Relaxed point defects in AsTeSe2 (P1)

Each is one defect in a periodic cell, named by the atoms that it adds and removes. Nearby atoms may have rearranged, and its site needn't be the most stable one. Unless it was free, the lattice is the bulk crystal's, which may come from another functional.

Sb in place of one Te atom (As12SbSe24Te11, charge +1), relaxed in r2SCAN+rVV10:
48
Lattice="-5.5531 6.4519 -8.3299 3.7238 -5.8877 -9.6691 -4.8452 -11.6872 -0.0912" pbc="T T T"
As -6.439 -10.517 -17.9
Se -5.219 -5.59 -16.117
Se -2.487 0.087 -15.829
Te -3.088 -4.323 -15.208
Te -0.324 -2.769 -14.616
Te -2.821 -8.081 -14.512
Te -7.393 -8.06 -14.267
Te -4.505 -2.144 -14.274
Sb -5.881 -10.424 -14.058
Se -1.487 -2.294 -12.382
Se -4.264 -8.054 -12.35
Se -5.639 -3.118 -12.229
Se -2.987 2.019 -12.18
Se -0.631 -11.657 -11.374
As -2.202 -8.364 -11.039
Se 2.045 -5.763 -10.914
As 0.433 -2.502 -10.859
Se -2.149 -5.964 -10.686
Se -4.597 -11.816 -10.601
As -6.451 -8.791 -10.262
As -4.18 -2.953 -10.321
Se -7.455 -6.587 -10.201
Se -4.412 -0.557 -10.049
As 1.199 -11.148 -9.817
Se 0.609 -8.782 -9.544
Se -1.495 -14.621 -9.291
As -2.824 -11.397 -8.973
Se -3.135 -9 -8.886
Se -6.114 -3.422 -8.919
As -0.616 -5.647 -8.84
Se -0.75 -3.224 -8.849
As -5.766 -5.756 -8.653
Se -3.125 2.151 -8.427
As -2.771 -0.216 -8.326
Se -4.307 -11.831 -7.074
Se -2.353 -5.82 -7.125
Se -7.202 -5.86 -6.688
Se -4.364 -0.543 -6.459
Te -4.161 -8.197 -5.268
Te -3 -10.664 -5.236
Te -0.825 -5.585 -5.103
Te -0.739 -2.864 -5.027
Te -5.676 -4.793 -4.933
Te -3.07 0.516 -4.519
Se -2.689 -2.553 -3.433
Se -5.858 -8.479 -3.327
As -4.049 -8.145 -1.743
As -1.38 -2.268 -1.418

Sb in place of one Te atom (As12SbSe24Te11, charge -1), relaxed in r2SCAN+rVV10:
48
Lattice="-5.5531 6.4519 -8.3299 3.7238 -5.8877 -9.6691 -4.8452 -11.6872 -0.0912" pbc="T T T"
As -6.267 -10.442 -17.872
Se -4.553 -6.02 -16.53
Se -2.607 0.078 -15.992
Te -2.899 -4.674 -15.125
Te -4.722 -2.725 -14.451
Te -2.666 -8.432 -14.438
Te -0.288 -2.412 -14.438
Te -6.945 -7.858 -14.261
Sb -2.748 1.322 -13.715
Se -4.124 -8.318 -12.352
Se -1.665 -2.587 -12.228
Se -5.432 -3.54 -12.061
Se -0.576 -11.664 -11.286
As 0.359 -2.676 -10.852
As -2.229 -8.453 -10.838
As -7.584 -8.4 -10.683
Se -4.597 -11.988 -10.615
Se -2.205 -6.055 -10.496
As -3.989 -2.846 -10.271
Se -7.268 -6.074 -10.148
Se -4.757 -0.544 -10.059
Se -1.416 -14.566 -9.462
Se 0.606 -8.851 -9.247
As -0.277 -5.781 -9.054
Se -3.656 -9.06 -8.971
As -3.007 -11.399 -8.866
Se -0.555 -3.395 -8.703
As -2.955 0.269 -8.663
As -5.489 -5.956 -8.512
Se -5.55 -3.572 -8.493
Se -3.749 2.529 -8.486
Se -4.481 -11.933 -7.03
Se -1.413 -6.489 -6.979
Se -7.144 -6.073 -6.695
Se -3.954 -0.387 -6.511
Te -3.666 -8.336 -5.37
Te -2.032 -2.792 -5.417
Te -2.87 -10.956 -5.313
Te -0.373 -5.078 -5.091
Te -2.612 1.107 -4.873
Te -5.846 -5.245 -4.669
Se -5.405 -8.458 -3.501
Se 0.811 -2.565 -3.496
Se -2.79 -2.701 -2.973
As -3.783 -8.113 -1.725
As -0.814 -2.301 -1.606
Se -1.134 0.104 -1.565
As -2.328 -5.052 -0.366

One Se vacancy (As12Se23Te12, charge +2), loosely relaxed in r2SCAN+rVV10:
47
Lattice="-5.5531 6.4519 -8.3299 3.7238 -5.8877 -9.6691 -4.8452 -11.6872 -0.0912" pbc="T T T"
As -3.796 -5.081 -17.581
Se -2.599 -0.068 -16.001
Te -4.498 -5.276 -14.997
Te -6.017 -10.398 -14.468
Te -2.457 -8.104 -14.392
Te -0.067 -2.387 -14.374
Te -4.489 -2.618 -14.251
Te -7.553 -8.117 -14.24
Se -4.303 -8.313 -12.577
Se -1.79 -2.651 -12.472
Se -5.828 -2.845 -12.161
Se -3.751 3.265 -11.832
As -2.549 -8.254 -10.897
Se -2.824 -5.858 -10.883
Se -5.132 -11.526 -10.694
As -0.118 -2.225 -10.741
Se -0.251 -11.906 -10.527
As -6.653 -8.426 -10.467
As -4.091 -2.592 -10.367
Se -4.47 -0.228 -10.153
Se -6.902 -6.076 -10.039
Se -1.788 -15.026 -9.476
As -0.927 -5.31 -9.491
Se 1.382 -9.166 -9.361
As -3.38 -11.152 -9.02
Se -1.561 -2.961 -8.922
Se -3.758 -8.757 -8.842
Se -5.529 -3.234 -8.561
As -5.184 -5.631 -8.409
As -2.839 0.2 -8.427
Se -3.108 2.573 -8.438
Se -1.494 -6.442 -7.474
Se -4.612 -11.824 -7.052
Se -6.791 -5.83 -6.576
Se -4.337 -0.077 -6.49
Te 0.244 -4.95 -6.279
Te -1.506 -2.977 -5.423
Te -2.942 -10.966 -5.339
Te -3.632 -8.327 -5.089
Te -5.429 -4.868 -4.652
Te -2.86 0.942 -4.685
Se -5.259 -8.421 -3.151
Se -2.356 -3.759 -3.17
As -0.856 -2.744 -1.547
Se -1.69 -0.472 -1.531
As -3.739 -8.359 -1.275
As -4.756 -11.401 -0.17

One Se vacancy (As12Se23Te12), relaxed in r2SCAN+rVV10:
47
Lattice="-5.5531 6.4519 -8.3299 3.7238 -5.8877 -9.6691 -4.8452 -11.6872 -0.0912" pbc="T T T"
As -3.839 -4.706 -17.752
Se -2.437 0.023 -15.972
Te -4.841 -5.182 -15.33
Te -2.684 -7.913 -14.539
Te -0.068 -2.624 -14.523
Te -4.727 -2.518 -14.427
Te -6.004 -10.402 -14.251
Te -7.559 -8.15 -14.211
Se -4.317 -8.121 -12.501
Se -1.602 -2.638 -12.461
Se -5.818 -2.98 -12.179
Se -3.894 3.153 -11.859
Se -0.095 -11.679 -10.962
As -2.413 -8.408 -11.029
As 0.272 -2.623 -10.911
Se -4.747 -11.921 -10.655
Se -2.347 -6.01 -10.727
As -6.786 -8.52 -10.517
As -4.073 -2.757 -10.508
Se -4.481 -0.376 -10.233
Se -7.234 -6.202 -10.01
Se 1.137 -8.815 -9.415
Se -1.409 -14.675 -9.246
As -3.037 -11.409 -8.997
Se -3.574 -9.049 -8.983
As -0.654 -5.729 -9.025
Se -0.879 -3.328 -8.871
Se -5.587 -3.316 -8.707
As -5.375 -5.697 -8.564
As -2.861 -0.007 -8.499
Se -3.123 2.375 -8.45
As -9.977 -4.637 -8.253
Se -2.151 -6.229 -7.18
Se -4.464 -11.922 -7.086
Se -6.802 -5.78 -6.584
Se -4.459 -0.247 -6.63
Te -0.591 -5.509 -5.324
Te -1.328 -2.863 -5.337
Te -3.07 -10.907 -5.224
Te -3.974 -8.332 -5.181
Te -5.424 -4.611 -4.789
Te -2.999 0.651 -4.748
Se -2.672 -2.769 -3.188
Se -5.437 -8.308 -3.089
As -3.661 -8.17 -1.456
As -0.982 -2.352 -1.508
Se -1.301 0.028 -1.461

One Se vacancy (As12Se23Te12, charge -2), relaxed in r2SCAN+rVV10:
47
Lattice="-5.5531 6.4519 -8.3299 3.7238 -5.8877 -9.6691 -4.8452 -11.6872 -0.0912" pbc="T T T"
As -4.029 -4.65 -17.737
Se -2.631 0.171 -16.293
Te -4.857 -5.44 -15.445
Te -2.808 -8.026 -14.615
Te -6.112 -10.786 -14.373
Te -0.053 -1.915 -14.371
Te -4.923 -2.334 -14.269
Te -7.453 -8.117 -14.179
Se -4.273 -8.168 -12.482
Se -1.554 -2.767 -12.413
Se -5.624 -3.453 -12.078
Se -3.795 3.045 -11.888
Se 1.914 -5.832 -11.246
As -2.286 -8.307 -11.085
Se -0.333 -11.558 -10.976
As 0.334 -2.625 -10.951
Se -4.723 -11.9 -10.653
Se -2.368 -5.927 -10.596
As -6.765 -8.617 -10.484
As -3.946 -2.838 -10.442
Se -4.61 -0.494 -10.268
Se -7.052 -6.267 -9.988
Se -1.346 -14.662 -9.344
Se 0.84 -8.766 -9.35
As -2.995 -11.453 -9.007
Se -3.305 -9.044 -8.995
As -0.665 -5.687 -8.868
Se -0.628 -3.282 -8.798
Se -5.407 -3.488 -8.568
As -3.088 0.004 -8.468
Se -3.243 2.389 -8.475
As -5.267 -5.871 -8.425
Se -4.547 -11.726 -7.138
Se -2.016 -5.774 -6.86
Se -4.758 0.007 -6.7
Se -6.906 -5.774 -6.597
Te -2.977 -11.047 -5.262
Te 0.014 -6.082 -5.33
Te -3.629 -8.375 -5.16
Te -1.565 -1.913 -5.117
Te -3.028 0.387 -4.832
Te -5.494 -4.743 -4.712
Se -5.315 -8.368 -3.244
Se -2.518 -3.321 -3.205
As -3.648 -8.031 -1.531
As -1.253 -2.314 -1.382
As -4.652 -11.045 -0.316
